Relaxed crystal structures

CuGa (P4/mmm), relaxed in r2SCAN:
{"group": "P4/mmm", "cell": {"a": 2.688, "c": 3.71}, "sites": [["Cu", "1a", 0, 0, 0], ["Ga", "1d", 0.5, 0.5, 0.5]]}

MgPb (P4/mmm), relaxed in r2SCAN:
{"group": "P4/mmm", "cell": {"a": 3.467, "c": 4.262}, "sites": [["Mg", "1a", 0, 0, 0], ["Pb", "1d", 0.5, 0.5, 0.5]]}
